Relaxed structures: CaGeN

One point defect at a time was put into CaGeN: Ca vacancy; Ge-on-Ca antisite; Ge vacancy. The perfect cell has 24 atoms. Its lattice was held, and the atoms relaxed.

A neutral Ca vacancy in CaGeN (P4/nmm), 24-atom cell, relaxed in r2SCAN:
{"group": "I4mm", "cell": {"a": 7.285, "c": 14.345}, "sites": [["Ca", "2a", 0, 0, 0.5741], ["Ca", "4b", 0, 0.5, 0.0791], ["Ca", "8c", 0.2413, 0.2413, 0.9277], ["Ge", "2a", 0, 0, 0.2828], ["Ge", "2a", 0, 0, 0.7818], ["Ge", "4b", 0, 0.5, 0.2865], ["Ge", "8c", 0.2456, 0.2456, 0.2118], ["N", "2a", 0, 0, 0.4087], ["N", "2a", 0, 0, 0.9055], ["N", "4b", 0, 0.5, 0.4129], ["N", "8c", 0.2364, 0.2364, 0.5887]]}

A neutral Ca vacancy in CaGeN (P4/nmm), 24-atom cell, relaxed in PBEsol:
{"group": "I4mm", "cell": {"a": 7.226, "c": 14.297}, "sites": [["Ca", "2a", 0, 0, 0.5739], ["Ca", "4b", 0, 0.5, 0.079], ["Ca", "8c", 0.2413, 0.2413, 0.9278], ["Ge", "2a", 0, 0, 0.2829], ["Ge", "2a", 0, 0, 0.7813], ["Ge", "4b", 0, 0.5, 0.2865], ["Ge", "8c", 0.246, 0.246, 0.2119], ["N", "2a", 0, 0, 0.4097], ["N", "2a", 0, 0, 0.9061], ["N", "4b", 0, 0.5, 0.4138], ["N", "8c", 0.2366, 0.2366, 0.5879]]}

A neutral Ge-on-Ca antisite in CaGeN (P4/nmm), 24-atom cell, relaxed in r2SCAN:
{"group": "I4mm", "cell": {"a": 7.285, "c": 14.345}, "sites": [["Ca", "2a", 0, 0, 0.5775], ["Ca", "4b", 0, 0.5, 0.0786], ["Ca", "8c", 0.2469, 0.2469, 0.4236], ["Ge", "2a", 0, 0, 0.0579], ["Ge", "2a", 0, 0, 0.2806], ["Ge", "2a", 0, 0, 0.788], ["Ge", "4b", 0, 0.5, 0.2845], ["Ge", "8c", 0.2468, 0.2468, 0.216], ["N", "2a", 0, 0, 0.4104], ["N", "2a", 0, 0, 0.9214], ["N", "4b", 0, 0.5, 0.4125], ["N", "8c", 0.2444, 0.2444, 0.5886]]}

A neutral Ge-on-Ca antisite in CaGeN (P4/nmm), 24-atom cell, relaxed in PBEsol:
{"group": "I4mm", "cell": {"a": 7.226, "c": 14.297}, "sites": [["Ca", "2a", 0, 0, 0.5769], ["Ca", "4b", 0, 0.5, 0.0782], ["Ca", "8c", 0.2479, 0.2479, 0.4236], ["Ge", "2a", 0, 0, 0.0616], ["Ge", "2a", 0, 0, 0.281], ["Ge", "2a", 0, 0, 0.7877], ["Ge", "4b", 0, 0.5, 0.2842], ["Ge", "8c", 0.2469, 0.2469, 0.216], ["N", "2a", 0, 0, 0.4115], ["N", "2a", 0, 0, 0.9217], ["N", "4b", 0, 0.5, 0.413], ["N", "8c", 0.2465, 0.2465, 0.5875]]}

A neutral Ge vacancy in CaGeN (P4/nmm), 24-atom cell, relaxed in r2SCAN:
{"group": "I4mm", "cell": {"a": 7.285, "c": 14.345}, "sites": [["Ca", "2a", 0, 0, 0.072], ["Ca", "2a", 0, 0, 0.5839], ["Ca", "4b", 0, 0.5, 0.0749], ["Ca", "8c", 0.2335, 0.2335, 0.4207], ["Ge", "2a", 0, 0, 0.7867], ["Ge", "4b", 0, 0.5, 0.2843], ["Ge", "8c", 0.2485, 0.2485, 0.2141], ["N", "2a", 0, 0, 0.4295], ["N", "2a", 0, 0, 0.9112], ["N", "4b", 0, 0.5, 0.4102], ["N", "8c", 0.2475, 0.2475, 0.0885]]}

A neutral Ge vacancy in CaGeN (P4/nmm), 24-atom cell, relaxed in PBEsol:
{"group": "I4mm", "cell": {"a": 7.226, "c": 14.297}, "sites": [["Ca", "2a", 0, 0, 0.0712], ["Ca", "2a", 0, 0, 0.5846], ["Ca", "4b", 0, 0.5, 0.0748], ["Ca", "8c", 0.2342, 0.2342, 0.4212], ["Ge", "2a", 0, 0, 0.7866], ["Ge", "4b", 0, 0.5, 0.2842], ["Ge", "8c", 0.2433, 0.2433, 0.2141], ["N", "2a", 0, 0, 0.4299], ["N", "2a", 0, 0, 0.9116], ["N", "4b", 0, 0.5, 0.4111], ["N", "8c", 0.2472, 0.2472, 0.0875]]}
